Relaxed structures: CaZn2PAs

In CaZn2PAs, every As atom was replaced by Sb or Bi. Each began in the structure of CaZn2PAs, and the atoms and the lattice relaxed within its symmetry.

CaZn2PSb (P2/m), held on the lattice of CaZn2PAs, relaxed in PBEsol (VASP):
{"group": "P2/m", "cell": {"a": 4.52, "b": 3.854, "c": 6.141, "beta": 97.98}, "sites": [["Ca", "1d", 0.5, 0, 0], ["P", "1g", 0.5, 0, 0.5], ["Sb", "1b", 0, 0.5, 0], ["Zn", "2n", 0.2191, 0.5, 0.4061]]}
